Relaxed structures from a DFT study of an adlayer of HfCp on Si-terminated HfSi(210) (axes b < c < a)

They can include metastable forms and reference structures, such as a clean host or a free molecule. Learned potentials proposed many of the starting structures, and made any amorphous part.

A slab (C5H5Hf25Si24), relaxed in rev-vdW-DF2 with the first 20 atoms held:
59
Lattice="11.48 0 0 -4.7718 9.3161 0 0 0 25" pbc="T T F"
Si 0.788 1.233 6
Si 4.815 4.577 6
Si -1.598 5.891 6
Si 2.429 9.235 6
Hf 9.566 1.217 6.156
Hf 3.223 2.393 6.156
Hf 7.18 5.875 6.156
Hf 0.837 7.051 6.156
Hf 6.514 2.595 6.669
Hf 0.172 3.771 6.669
Hf 4.129 7.253 6.669
Hf -2.214 8.428 6.669
Si 4.923 0.411 6.825
Si 8.95 3.754 6.825
Si 2.537 5.069 6.825
Si 6.564 8.412 6.825
Si 2.329 3.303 8.543
Si 7.395 4.618 8.543
Si -0.057 7.961 8.543
Si 5.009 9.276 8.543
Hf 4.685 4.651 8.703
Hf 0.738 1.111 8.764
Hf -1.656 5.76 8.768
Hf 2.304 9.246 8.755
Hf 4.019 1.311 9.226
Hf 1.647 5.996 9.237
Si 6.474 2.498 9.302
Hf 9.204 2.485 9.262
Hf 6.787 7.148 9.252
Si 0.081 3.759 9.352
Si 4.068 7.187 9.407
Si -2.314 8.409 9.356
Si 4.893 3.294 10.959
Hf 2.237 3.338 11.211
Hf 7.305 4.502 11.226
Hf -0.154 7.993 11.194
Hf 4.979 9.21 11.204
Si -0.144 2.078 11.354
Si -2.553 6.72 11.359
Si 2.567 7.985 11.385
Hf 1.595 0.074 11.632
Hf 6.718 1.281 11.621
Hf -0.803 4.732 11.632
Hf 4.38 5.818 11.71
Si 1.575 5.862 12.027
Si 6.647 7.246 12.044
Si 9.03 2.548 12.1
Si 4.011 1.22 12.163
Hf 5.267 3.373 13.47
H 4.04 6.347 14.078
C 4.351 5.387 14.53
H 2.424 4.244 14.638
C 3.467 4.334 14.934
H 6.492 5.785 15.064
C 5.613 5.153 15.167
C 4.194 3.432 15.742
C 5.522 3.941 15.89
H 3.809 2.513 16.179
H 6.323 3.476 16.462

A slab (C5H5Hf25Si24), relaxed in rev-vdW-DF2 with the first 20 atoms held:
59
Lattice="11.48 0 0 -4.7718 9.3161 0 0 0 25" pbc="T T F"
Si 0.788 1.233 6
Si 4.815 4.577 6
Si -1.598 5.891 6
Si 2.429 9.235 6
Hf 9.566 1.217 6.156
Hf 3.223 2.393 6.156
Hf 7.18 5.875 6.156
Hf 0.837 7.051 6.156
Hf 6.514 2.595 6.669
Hf 0.172 3.771 6.669
Hf 4.129 7.253 6.669
Hf -2.214 8.428 6.669
Si 4.923 0.411 6.825
Si 8.95 3.754 6.825
Si 2.537 5.069 6.825
Si 6.564 8.412 6.825
Si 2.329 3.303 8.543
Si 7.395 4.618 8.543
Si -0.057 7.961 8.543
Si 5.009 9.276 8.543
Hf 2.299 9.309 8.704
Hf 0.73 1.101 8.768
Hf 4.69 4.587 8.755
Hf -1.647 5.769 8.764
Hf 4.033 1.337 9.237
Hf 1.633 5.969 9.225
Hf 9.173 2.49 9.253
Hf 6.818 7.143 9.262
Si 4.088 7.156 9.302
Si 6.454 2.528 9.408
Si 0.071 3.751 9.356
Si -2.305 8.417 9.352
Si 2.506 7.951 10.959
Hf 2.231 3.334 11.193
Hf 7.365 4.551 11.204
Hf -0.15 7.995 11.211
Hf 4.918 9.159 11.226
Si -0.168 2.062 11.36
Si 4.953 3.325 11.385
Si -2.531 6.735 11.354
Hf 1.583 0.074 11.632
Hf -0.792 4.731 11.632
Hf 4.332 5.937 11.62
Hf 6.765 1.159 11.711
Si 3.96 1.203 12.027
Si 9.031 2.587 12.045
Si 6.643 7.206 12.1
Si 1.625 5.877 12.162
Hf 2.883 8.027 13.47
H 6.393 1.667 14.086
C 6.717 0.71 14.536
H 0.032 8.859 14.638
C 1.073 8.962 14.936
H 8.852 1.133 15.072
C 7.981 0.49 15.173
C 1.811 8.066 15.742
C 3.133 8.59 15.892
H 1.436 7.142 16.176
H 3.939 8.133 16.462

A slab (C5H5Hf25Si24), relaxed in rev-vdW-DF2 with the first 20 atoms held:
59
Lattice="11.48 0 0 -4.7718 9.3161 0 0 0 25" pbc="T T F"
Si 0.788 1.233 6
Si 4.815 4.577 6
Si -1.598 5.891 6
Si 2.429 9.235 6
Hf 9.566 1.217 6.156
Hf 3.223 2.393 6.156
Hf 7.18 5.875 6.156
Hf 0.837 7.051 6.156
Hf 6.514 2.595 6.669
Hf 0.172 3.771 6.669
Hf 4.129 7.253 6.669
Hf -2.214 8.428 6.669
Si 4.923 0.411 6.825
Si 8.95 3.754 6.825
Si 2.537 5.069 6.825
Si 6.564 8.412 6.825
Si 2.329 3.303 8.543
Si 7.395 4.618 8.543
Si -0.057 7.961 8.543
Si 5.009 9.276 8.543
Hf 2.299 9.309 8.704
Hf 0.73 1.101 8.768
Hf 4.689 4.587 8.755
Hf -1.648 5.769 8.764
Hf 4.032 1.337 9.236
Hf 1.632 5.969 9.225
Hf 9.172 2.49 9.253
Hf 6.817 7.143 9.262
Si 4.087 7.156 9.302
Si 6.453 2.528 9.408
Si 0.071 3.751 9.356
Si -2.305 8.417 9.352
Si 2.505 7.951 10.959
Hf 2.23 3.334 11.193
Hf 7.364 4.55 11.204
Hf -0.151 7.995 11.211
Hf 4.917 9.158 11.227
Si -0.17 2.061 11.36
Si 4.952 3.325 11.384
Si -2.532 6.735 11.355
Hf 1.581 0.073 11.631
Hf -0.793 4.73 11.632
Hf 4.33 5.937 11.62
Hf 6.763 1.158 11.711
Si 3.957 1.204 12.023
Si 9.029 2.586 12.047
Si 6.642 7.205 12.1
Si 1.623 5.877 12.161
Hf 2.876 8.025 13.47
H 6.362 1.655 14.08
C 6.684 0.698 14.53
H 0.002 8.838 14.6
C 1.038 8.944 14.913
H 8.808 1.127 15.102
C 7.938 0.48 15.186
C 1.767 8.047 15.726
C 3.085 8.577 15.899
H 1.39 7.12 16.149
H 3.883 8.121 16.48

A slab (C5H5Hf25Si24), relaxed in rev-vdW-DF2 with the first 20 atoms held:
59
Lattice="11.48 0 0 -4.7718 9.3161 0 0 0 25" pbc="T T F"
Si 0.788 1.233 6
Si 4.815 4.577 6
Si -1.598 5.891 6
Si 2.429 9.235 6
Hf 9.566 1.217 6.156
Hf 3.223 2.393 6.156
Hf 7.18 5.875 6.156
Hf 0.837 7.051 6.156
Hf 6.514 2.595 6.669
Hf 0.172 3.771 6.669
Hf 4.129 7.253 6.669
Hf -2.214 8.428 6.669
Si 4.923 0.411 6.825
Si 8.95 3.754 6.825
Si 2.537 5.069 6.825
Si 6.564 8.412 6.825
Si 2.329 3.303 8.543
Si 7.395 4.618 8.543
Si -0.057 7.961 8.543
Si 5.009 9.276 8.543
Hf 4.685 4.651 8.703
Hf 0.738 1.111 8.764
Hf -1.656 5.76 8.768
Hf 2.304 9.245 8.755
Hf 4.018 1.311 9.225
Hf 1.646 5.995 9.236
Si 6.474 2.498 9.302
Hf 9.203 2.485 9.262
Hf 6.786 7.148 9.253
Si 0.081 3.759 9.352
Si 4.067 7.186 9.407
Si -2.315 8.409 9.356
Si 4.891 3.293 10.958
Hf 2.235 3.337 11.211
Hf 7.303 4.5 11.227
Hf -0.156 7.992 11.193
Hf 4.977 9.208 11.205
Si -0.146 2.077 11.355
Si -2.555 6.719 11.36
Si 2.565 7.983 11.384
Hf 1.593 0.072 11.632
Hf 6.716 1.279 11.62
Hf -0.805 4.731 11.631
Hf 4.376 5.816 11.711
Si 1.571 5.862 12.025
Si 6.643 7.244 12.046
Si 9.028 2.547 12.1
Si 4.009 1.219 12.162
Hf 5.264 3.37 13.469
H 3.978 6.319 14.085
C 4.307 5.362 14.53
H 2.399 4.184 14.618
C 3.438 4.292 14.923
H 6.435 5.796 15.083
C 5.567 5.148 15.177
C 4.175 3.399 15.732
C 5.493 3.931 15.893
H 3.803 2.471 16.161
H 6.297 3.478 16.469

A slab (C5H5Hf25Si24), relaxed in rev-vdW-DF2 with the first 20 atoms held:
59
Lattice="11.48 0 0 -4.7718 9.3161 0 0 0 25" pbc="T T F"
Si 0.788 1.233 6
Si 4.815 4.577 6
Si -1.598 5.891 6
Si 2.429 9.235 6
Hf 9.566 1.217 6.156
Hf 3.223 2.393 6.156
Hf 7.18 5.875 6.156
Hf 0.837 7.051 6.156
Hf 6.514 2.595 6.669
Hf 0.172 3.771 6.669
Hf 4.129 7.253 6.669
Hf -2.214 8.428 6.669
Si 4.923 0.411 6.825
Si 8.95 3.754 6.825
Si 2.537 5.069 6.825
Si 6.564 8.412 6.825
Si 2.329 3.303 8.543
Si 7.395 4.618 8.543
Si -0.057 7.961 8.543
Si 5.009 9.276 8.543
Hf 2.299 9.309 8.704
Hf 0.73 1.101 8.768
Hf 4.689 4.587 8.755
Hf -1.648 5.769 8.764
Hf 4.032 1.337 9.236
Hf 1.632 5.969 9.225
Hf 9.172 2.49 9.253
Hf 6.817 7.143 9.262
Si 4.087 7.156 9.302
Si 6.453 2.528 9.408
Si 0.07 3.751 9.356
Si -2.306 8.416 9.352
Si 2.505 7.95 10.959
Hf 2.23 3.333 11.193
Hf 7.364 4.55 11.205
Hf -0.151 7.994 11.211
Hf 4.916 9.158 11.226
Si -0.17 2.061 11.36
Si 4.951 3.325 11.385
Si -2.532 6.734 11.355
Hf 1.58 0.073 11.631
Hf -0.793 4.73 11.632
Hf 4.33 5.937 11.62
Hf 6.762 1.157 11.711
Si 3.957 1.203 12.024
Si 9.028 2.586 12.047
Si 6.641 7.205 12.1
Si 1.622 5.877 12.161
Hf 2.877 8.025 13.47
H 6.345 1.646 14.083
C 6.678 0.692 14.533
H 0.004 8.819 14.613
C 1.042 8.932 14.92
H 8.802 1.138 15.094
C 7.937 0.484 15.183
C 1.781 8.042 15.731
C 3.096 8.581 15.896
H 1.413 7.112 16.157
H 3.901 8.131 16.474

A slab (C10H10Hf26Si24), relaxed in rev-vdW-DF2 with the first 20 atoms held:
70
Lattice="11.48 0 0 -4.7718 9.3161 0 0 0 25" pbc="T T F"
Si 0.788 1.233 6
Si 4.815 4.577 6
Si -1.598 5.891 6
Si 2.429 9.235 6
Hf 9.566 1.217 6.156
Hf 3.223 2.393 6.156
Hf 7.18 5.875 6.156
Hf 0.837 7.051 6.156
Hf 6.514 2.595 6.669
Hf 0.172 3.771 6.669
Hf 4.129 7.253 6.669
Hf -2.214 8.428 6.669
Si 4.923 0.411 6.825
Si 8.95 3.754 6.825
Si 2.537 5.069 6.825
Si 6.564 8.412 6.825
Si 2.329 3.303 8.543
Si 7.395 4.618 8.543
Si -0.057 7.961 8.543
Si 5.009 9.276 8.543
Hf -1.627 5.748 8.717
Hf 0.718 1.128 8.756
Hf 4.69 4.603 8.766
Hf 2.288 9.26 8.772
Hf 9.179 2.492 9.246
Hf 6.775 7.159 9.247
Hf 4.043 1.36 9.261
Hf 1.656 5.989 9.275
Si -2.32 8.45 9.292
Si 6.458 2.52 9.385
Si 0.081 3.77 9.414
Si 4.074 7.172 9.354
Si -2.587 6.711 11.01
Hf 2.27 3.299 11.199
Hf 7.365 4.532 11.221
Hf -0.202 7.976 11.152
Hf 4.98 9.193 11.184
Si 2.561 7.948 11.278
Si -0.155 2.096 11.373
Si 4.963 3.308 11.382
Hf 1.57 0.07 11.59
Hf 4.395 5.906 11.631
Hf 6.718 1.183 11.696
Hf -0.831 4.83 11.762
Si 9.034 2.534 12.02
Si 3.955 1.154 12.101
Si 1.722 5.759 12.158
Si 6.709 7.219 12.184
Hf -2.097 7.102 13.52
Hf 1.074 7.852 13.769
H 7.066 1.656 13.924
H -0.489 4.336 14.006
C -1.125 5.193 14.332
H 4.038 8.935 14.326
C 6.839 0.698 14.437
H 8.317 4.248 14.557
C 3.056 9.035 14.785
C -2.47 5.031 14.855
C -0.523 6.365 15.038
C 5.717 0.51 15.318
H 4.811 1.112 15.318
H 0.555 6.294 15.339
C -2.724 6.064 15.775
C 2.518 8.212 15.799
C -1.574 6.872 15.918
C 1.228 8.726 16.147
H 7.797 6.25 16.258
H 3.017 7.365 16.266
H -1.501 7.74 16.568
H 0.577 8.318 16.916

A slab (C10H10Hf26Si24), relaxed in rev-vdW-DF2 with the first 20 atoms held:
70
Lattice="11.48 0 0 -4.7718 9.3161 0 0 0 25" pbc="T T F"
Si 0.788 1.233 6
Si 4.815 4.577 6
Si -1.598 5.891 6
Si 2.429 9.235 6
Hf 9.566 1.217 6.156
Hf 3.223 2.393 6.156
Hf 7.18 5.875 6.156
Hf 0.837 7.051 6.156
Hf 6.514 2.595 6.669
Hf 0.172 3.771 6.669
Hf 4.129 7.253 6.669
Hf -2.214 8.428 6.669
Si 4.923 0.411 6.825
Si 8.95 3.754 6.825
Si 2.537 5.069 6.825
Si 6.564 8.412 6.825
Si 2.329 3.303 8.543
Si 7.395 4.618 8.543
Si -0.057 7.961 8.543
Si 5.009 9.276 8.543
Hf -1.627 5.748 8.718
Hf 0.718 1.128 8.757
Hf 4.691 4.603 8.766
Hf 2.288 9.26 8.772
Hf 9.179 2.492 9.247
Hf 6.775 7.159 9.247
Hf 4.043 1.36 9.262
Hf 1.656 5.989 9.274
Si -2.32 8.45 9.293
Si 6.458 2.519 9.386
Si 0.081 3.77 9.414
Si 4.075 7.172 9.354
Si -2.586 6.712 11.01
Hf 2.269 3.297 11.198
Hf 7.365 4.532 11.221
Hf -0.202 7.978 11.154
Hf 4.979 9.193 11.184
Si 2.562 7.948 11.275
Si -0.156 2.097 11.373
Si 4.963 3.308 11.382
Hf 1.569 0.071 11.589
Hf 4.396 5.906 11.631
Hf 6.716 1.182 11.697
Hf -0.832 4.83 11.763
Si 9.033 2.535 12.022
Si 3.952 1.155 12.102
Si 1.723 5.756 12.154
Si 6.71 7.219 12.184
Hf -2.092 7.107 13.519
Hf 1.089 7.845 13.765
H 7.022 1.668 13.935
H -0.495 4.335 14.006
C -1.124 5.198 14.333
H 4.047 8.985 14.293
C 6.827 0.701 14.443
H 8.314 4.266 14.57
C 3.069 9.056 14.765
C -2.467 5.045 14.863
C -0.513 6.368 15.032
C 5.721 0.477 15.336
H 0.567 6.291 15.327
H 4.803 1.06 15.358
C -2.711 6.083 15.781
C 2.563 8.207 15.774
C -1.555 6.884 15.916
C 1.268 8.69 16.148
H 3.086 7.364 16.22
H 7.814 6.276 16.268
H -1.474 7.755 16.562
H 0.639 8.258 16.922

A slab (C10H10Hf26Si24), relaxed in rev-vdW-DF2 with the first 20 atoms held:
70
Lattice="11.48 0 0 -4.7718 9.3161 0 0 0 25" pbc="T T F"
Si 0.788 1.233 6
Si 4.815 4.577 6
Si -1.598 5.891 6
Si 2.429 9.235 6
Hf 9.566 1.217 6.156
Hf 3.223 2.393 6.156
Hf 7.18 5.875 6.156
Hf 0.837 7.051 6.156
Hf 6.514 2.595 6.669
Hf 0.172 3.771 6.669
Hf 4.129 7.253 6.669
Hf -2.214 8.428 6.669
Si 4.923 0.411 6.825
Si 8.95 3.754 6.825
Si 2.537 5.069 6.825
Si 6.564 8.412 6.825
Si 2.329 3.303 8.543
Si 7.395 4.618 8.543
Si -0.057 7.961 8.543
Si 5.009 9.276 8.543
Hf 0.761 1.093 8.692
Hf 4.677 4.61 8.769
Hf -1.667 5.785 8.759
Hf 2.301 9.275 8.768
Hf 4.027 1.333 9.244
Hf 9.16 2.502 9.237
Si 0.066 3.808 9.316
Hf 1.656 6.019 9.267
Hf 6.792 7.141 9.253
Si 6.44 2.533 9.365
Si 4.07 7.191 9.376
Si -2.309 8.423 9.393
Si -0.184 2.043 10.966
Hf 2.203 3.32 11.191
Hf 7.379 4.526 11.201
Hf -0.144 8.041 11.186
Hf 4.995 9.197 11.211
Si 2.585 8.035 11.35
Si 4.952 3.335 11.38
Si -2.505 6.728 11.384
Hf 6.75 1.277 11.635
Hf 1.543 0.132 11.723
Hf -0.747 4.717 11.679
Hf 4.338 5.901 11.707
Si 4.032 1.206 12.026
Si 6.675 7.195 12.023
Si 1.552 5.978 12.076
Si 9.108 2.544 12.158
Hf 0.228 2.336 13.476
H 4.906 6.555 13.803
Hf 2.406 4.339 13.976
H -2.652 9.101 14.039
C 1.488 0.626 14.397
C 4.182 5.979 14.427
H 2.5 7.446 14.691
C 2.066 1.878 14.937
H 6.268 8.906 14.92
H 3.15 2.035 14.973
H 5.418 4.194 14.997
C 2.997 6.535 15.015
C 0.223 0.439 15.071
C 4.547 4.819 15.188
C 1.081 2.451 15.828
C -0.05 1.57 15.857
C 2.589 5.671 16.058
C 3.565 4.622 16.176
H 10.509 1.756 16.407
H 1.212 3.287 16.508
H 1.714 5.803 16.69
H 3.545 3.812 16.903

A slab (C10H10Hf26Si24), relaxed in rev-vdW-DF2 with the first 20 atoms held:
70
Lattice="11.48 0 0 -4.7718 9.3161 0 0 0 25" pbc="T T F"
Si 0.788 1.233 6
Si 4.815 4.577 6
Si -1.598 5.891 6
Si 2.429 9.235 6
Hf 9.566 1.217 6.156
Hf 3.223 2.393 6.156
Hf 7.18 5.875 6.156
Hf 0.837 7.051 6.156
Hf 6.514 2.595 6.669
Hf 0.172 3.771 6.669
Hf 4.129 7.253 6.669
Hf -2.214 8.428 6.669
Si 4.923 0.411 6.825
Si 8.95 3.754 6.825
Si 2.537 5.069 6.825
Si 6.564 8.412 6.825
Si 2.329 3.303 8.543
Si 7.395 4.618 8.543
Si -0.057 7.961 8.543
Si 5.009 9.276 8.543
Hf -1.616 5.743 8.703
Hf 2.294 9.298 8.712
Hf 0.714 1.119 8.768
Hf 4.693 4.584 8.757
Hf 9.182 2.492 9.23
Hf 1.635 5.965 9.239
Hf 6.787 7.15 9.239
Hf 4.046 1.354 9.255
Si 4.074 7.152 9.307
Si -2.315 8.455 9.305
Si 6.462 2.522 9.403
Si 0.08 3.755 9.412
Si -2.575 6.708 10.954
Si 2.489 7.949 10.985
Hf 2.258 3.331 11.214
Hf 7.382 4.547 11.236
Hf 4.93 9.154 11.222
Hf -0.203 7.955 11.257
Si -0.14 2.055 11.389
Si 4.966 3.324 11.379
Hf 1.623 0.018 11.646
Hf 4.331 5.927 11.613
Hf 6.777 1.159 11.713
Hf -0.843 4.789 11.721
Si 9.049 2.543 11.979
Si 3.979 1.201 12.071
Si 1.663 5.877 12.175
Si 6.67 7.198 12.209
Hf -2.365 6.866 13.48
Hf 2.97 8.044 13.489
H 6.515 1.712 14.028
H -0.756 4.076 14.056
C 6.886 0.779 14.5
C -1.329 4.902 14.518
H 8.062 4.077 14.587
H 0.221 8.945 14.818
H 9.055 1.24 14.855
C 8.771 4.838 14.907
C 1.279 9.064 15.041
C 8.196 0.606 15.06
H 0.285 6.332 15.083
C -0.753 6.028 15.184
C -2.986 5.947 15.738
C -1.774 6.687 15.91
C 2.081 8.226 15.85
C 3.408 8.76 15.861
H 7.527 6.193 16.171
H 1.752 7.345 16.396
H 4.257 8.342 16.398
H -1.659 7.593 16.502

A slab (C15H15Hf27Si24), relaxed in rev-vdW-DF2 with the first 20 atoms held:
81
Lattice="11.48 0 0 -4.7718 9.3161 0 0 0 25" pbc="T T F"
Si 0.788 1.233 6
Si 4.815 4.577 6
Si -1.598 5.891 6
Si 2.429 9.235 6
Hf 9.566 1.217 6.156
Hf 3.223 2.393 6.156
Hf 7.18 5.875 6.156
Hf 0.837 7.051 6.156
Hf 6.514 2.595 6.669
Hf 0.172 3.771 6.669
Hf 4.129 7.253 6.669
Hf -2.214 8.428 6.669
Si 4.923 0.411 6.825
Si 8.95 3.754 6.825
Si 2.537 5.069 6.825
Si 6.564 8.412 6.825
Si 2.329 3.303 8.543
Si 7.395 4.618 8.543
Si -0.057 7.961 8.543
Si 5.009 9.276 8.543
Hf 0.758 1.094 8.695
Hf 4.679 4.638 8.718
Hf -1.669 5.778 8.751
Hf 2.308 9.262 8.756
Hf 4.033 1.316 9.23
Hf 9.173 2.5 9.234
Hf 1.658 6.029 9.23
Si 0.072 3.815 9.329
Hf 6.795 7.136 9.262
Si 6.47 2.495 9.352
Si 4.085 7.183 9.41
Si -2.317 8.417 9.368
Si -0.168 2.051 10.985
Si 4.897 3.316 11.007
Hf 7.327 4.511 11.23
Hf -0.156 8.049 11.166
Hf 5.021 9.192 11.23
Hf 2.209 3.337 11.303
Si 2.585 8.101 11.34
Si -2.525 6.702 11.384
Hf 1.52 0.078 11.644
Hf 6.682 1.345 11.746
Hf -0.723 4.715 11.719
Hf 4.336 5.834 11.743
Si 1.571 6.02 11.943
Si 3.95 1.169 12.052
Si 9.148 2.533 12.102
Si 6.649 7.176 12.071
Hf 0.243 2.328 13.519
Hf 4.732 3.259 13.59
H 7.248 1.17 14.126
Hf 2.017 4.832 14.226
H 1.762 8.02 14.187
H 7.771 3.801 14.495
C 6.564 1.909 14.587
C 6.908 3.266 14.889
C 1.938 7.252 14.937
H 4.174 7.1 14.961
H 6.479 8.872 15.032
H 2.271 0.545 15.181
C 0.038 0.572 15.314
H 4.893 0.62 15.345
C 5.383 1.591 15.328
C 3.21 6.763 15.338
C 1.35 1.092 15.378
C 10.604 1.619 15.633
H -0.137 6.704 15.588
H 9.519 1.536 15.654
C 0.938 6.559 15.673
C 1.261 2.472 15.761
C 5.923 3.789 15.753
C -0.127 2.785 15.947
C 4.977 2.755 16.034
H 2.11 3.076 16.094
H 5.898 4.808 16.133
H -0.538 3.728 16.294
C 2.999 5.779 16.346
C 1.601 5.665 16.559
H 4.149 2.816 16.735
H 3.769 5.239 16.89
H 1.121 5.01 17.283

A slab (C15H15Hf27Si24), relaxed in rev-vdW-DF2 with the first 20 atoms held:
81
Lattice="11.48 0 0 -4.7718 9.3161 0 0 0 25" pbc="T T F"
Si 0.788 1.233 6
Si 4.815 4.577 6
Si -1.598 5.891 6
Si 2.429 9.235 6
Hf 9.566 1.217 6.156
Hf 3.223 2.393 6.156
Hf 7.18 5.875 6.156
Hf 0.837 7.051 6.156
Hf 6.514 2.595 6.669
Hf 0.172 3.771 6.669
Hf 4.129 7.253 6.669
Hf -2.214 8.428 6.669
Si 4.923 0.411 6.825
Si 8.95 3.754 6.825
Si 2.537 5.069 6.825
Si 6.564 8.412 6.825
Si 2.329 3.303 8.543
Si 7.395 4.618 8.543
Si -0.057 7.961 8.543
Si 5.009 9.276 8.543
Hf 4.685 4.636 8.697
Hf -1.631 5.745 8.72
Hf 2.299 9.246 8.748
Hf 0.735 1.116 8.757
Hf 4.033 1.325 9.234
Hf 9.216 2.477 9.233
Hf 6.779 7.16 9.227
Si 6.493 2.488 9.333
Hf 1.639 6 9.261
Si 0.088 3.777 9.409
Si 4.06 7.175 9.373
Si -2.32 8.447 9.351
Si 4.917 3.322 10.988
Si -2.567 6.693 11.009
Hf 2.265 3.358 11.225
Hf -0.181 7.968 11.225
Hf 5.022 9.145 11.168
Si -0.037 2.019 11.345
Hf 7.351 4.498 11.307
Si 2.545 8.006 11.378
Hf 4.31 5.842 11.644
Hf 6.761 1.313 11.718
Hf -0.857 4.761 11.751
Hf -3.126 9.292 11.753
Si 9.161 2.414 11.944
Si 6.61 7.183 12.042
Si 4.052 1.281 12.103
Si 1.582 5.861 12.071
Hf 5.394 3.499 13.521
Hf -2.733 6.585 13.591
H 1.845 0.538 14.108
H -0.527 1.464 14.192
Hf 8.461 3.469 14.227
H -0.5 8.716 14.494
C -2.741 8.863 14.569
C 10.403 2.024 14.944
C -1.445 8.34 14.885
H 0.051 3.958 15.034
H 2.861 4.771 14.998
H 5.14 6.191 15.184
C 3.833 4.38 15.293
C -3.701 8.105 15.312
H 6.706 8.285 15.322
C -0.777 3.343 15.38
C 5.03 5.126 15.378
H 8.772 0.6 15.531
C 9.254 1.569 15.649
H 3.414 2.199 15.628
C 4.126 3.022 15.617
C 6.08 4.233 15.777
C -1.612 7.244 15.756
C 5.502 2.932 15.953
C -3.007 7.095 16.03
H 7.067 4.553 16.121
H -0.809 6.622 16.146
H 6.012 2.039 16.304
C -1.732 3.698 16.376
C 8.867 2.599 16.548
H 8.027 6.395 16.732
H -1.758 4.626 16.941
H 8.04 2.551 17.253

A slab (C15H15Hf27Si24), relaxed in rev-vdW-DF2 with the first 20 atoms held:
81
Lattice="11.48 0 0 -4.7718 9.3161 0 0 0 25" pbc="T T F"
Si 0.788 1.233 6
Si 4.815 4.577 6
Si -1.598 5.891 6
Si 2.429 9.235 6
Hf 9.566 1.217 6.156
Hf 3.223 2.393 6.156
Hf 7.18 5.875 6.156
Hf 0.837 7.051 6.156
Hf 6.514 2.595 6.669
Hf 0.172 3.771 6.669
Hf 4.129 7.253 6.669
Hf -2.214 8.428 6.669
Si 4.923 0.411 6.825
Si 8.95 3.754 6.825
Si 2.537 5.069 6.825
Si 6.564 8.412 6.825
Si 2.329 3.303 8.543
Si 7.395 4.618 8.543
Si -0.057 7.961 8.543
Si 5.009 9.276 8.543
Hf 0.731 1.11 8.75
Hf -1.635 5.755 8.727
Hf 2.29 9.288 8.737
Hf 4.687 4.615 8.758
Hf 4.038 1.359 9.219
Hf 9.175 2.474 9.211
Hf 1.641 5.976 9.243
Si 4.077 7.164 9.348
Hf 6.796 7.155 9.264
Si 6.459 2.531 9.398
Si 0.072 3.753 9.366
Si -2.303 8.443 9.352
Hf 2.243 3.383 11.147
Si -2.549 6.703 11.082
Si 2.522 7.976 11.083
Hf 7.401 4.535 11.217
Hf 4.973 9.164 11.208
Si -0.133 2.071 11.299
Si 4.99 3.42 11.33
Hf -0.201 7.989 11.301
Hf 1.612 0.075 11.713
Hf -0.843 4.75 11.672
Hf 4.323 5.956 11.661
Hf 6.715 1.177 11.766
Si 3.963 1.353 11.903
Si 9.053 2.498 11.934
Si 1.624 5.832 12.082
Si 6.701 7.173 12.195
H 0.52 0.578 13.6
Hf -2.352 6.758 13.722
Hf 1.89 7.998 13.679
H -0.634 3.924 13.79
H 7.147 1.863 13.946
Hf 3.777 0.08 14.137
C 1.449 0.584 14.233
C 7.134 0.817 14.335
H 1.925 2.786 14.308
H 8.174 3.827 14.278
C -1.227 4.697 14.331
H 9.335 0.291 14.409
C 8.871 4.535 14.72
C 8.331 0.131 14.799
C 2.009 1.799 14.764
C 6.01 0.314 15.175
C -0.648 5.64 15.243
C -2.984 8.807 15.158
H 0.402 5.932 15.26
H -3.668 7.938 15.289
H 5.236 1.054 15.507
C 8.604 5.425 15.783
C 3.2 8.545 15.818
C 2.681 1.495 15.962
C -1.657 6.098 16.107
C 1.813 8.631 16.073
C 2.555 0.106 16.232
H 7.647 5.55 16.288
H 3.883 7.842 16.295
H 3.22 2.215 16.578
H 1.268 8.071 16.831
H -1.53 6.835 16.895
H -1.82 8.922 17.112

A slab (C15H15Hf27Si24), relaxed in rev-vdW-DF2 with the first 20 atoms held:
81
Lattice="11.48 0 0 -4.7718 9.3161 0 0 0 25" pbc="T T F"
Si 0.788 1.233 6
Si 4.815 4.577 6
Si -1.598 5.891 6
Si 2.429 9.235 6
Hf 9.566 1.217 6.156
Hf 3.223 2.393 6.156
Hf 7.18 5.875 6.156
Hf 0.837 7.051 6.156
Hf 6.514 2.595 6.669
Hf 0.172 3.771 6.669
Hf 4.129 7.253 6.669
Hf -2.214 8.428 6.669
Si 4.923 0.411 6.825
Si 8.95 3.754 6.825
Si 2.537 5.069 6.825
Si 6.564 8.412 6.825
Si 2.329 3.303 8.543
Si 7.395 4.618 8.543
Si -0.057 7.961 8.543
Si 5.009 9.276 8.543
Hf 2.306 9.3 8.71
Hf 0.739 1.098 8.758
Hf 4.691 4.606 8.751
Hf -1.65 5.763 8.758
Hf 4.036 1.362 9.223
Hf 6.798 7.138 9.241
Hf 9.18 2.469 9.254
Si 0.078 3.747 9.341
Hf 1.638 5.971 9.258
Si 6.464 2.533 9.409
Si 4.079 7.154 9.354
Si -2.308 8.431 9.359
Si 2.538 7.988 11.028
Hf 2.247 3.395 11.156
Hf 7.421 4.535 11.191
Hf -0.131 8.082 11.195
Hf 4.976 9.157 11.221
Si -0.113 2.022 11.345
Si 4.985 3.446 11.348
Si -2.45 6.697 11.393
Hf -0.804 4.656 11.641
Hf 1.674 0.059 11.69
Hf 4.316 5.997 11.749
Hf 6.747 1.192 11.754
Si 3.947 1.387 11.962
Si 6.731 7.196 12.014
Si 9.053 2.505 12.054
Si 1.535 5.829 12.185
Hf 2.473 7.916 13.643
Hf -0.576 6.703 13.798
H 5.091 5.943 14.073
Hf 4.794 0.292 14.174
H 8.181 5.132 14.441
H 4.902 3.46 14.528
H 5.439 8.581 14.518
C 4.364 6.608 14.577
H -1.062 3.638 14.684
C 4.619 7.98 14.908
C -2.4 5.413 14.987
C -1.208 4.64 15.084
H 2.536 2.332 15.167
C 4.758 2.61 15.192
H 2.803 5.187 15.312
C 3.229 6.187 15.329
C 3.514 2.013 15.526
C -2.214 6.617 15.713
C 5.79 1.881 15.841
H 6.852 2.107 15.791
H -2.949 7.411 15.828
C 3.619 8.403 15.814
C -0.288 5.372 15.89
C 2.755 7.294 16.072
H 8.306 0.08 16.248
H 0.708 5.042 16.173
C -0.906 6.591 16.28
C 3.771 0.906 16.375
C 5.18 0.821 16.572
H 3.022 0.249 16.811
H 1.91 7.287 16.754
H -0.478 7.349 16.929
H 5.697 0.1 17.201
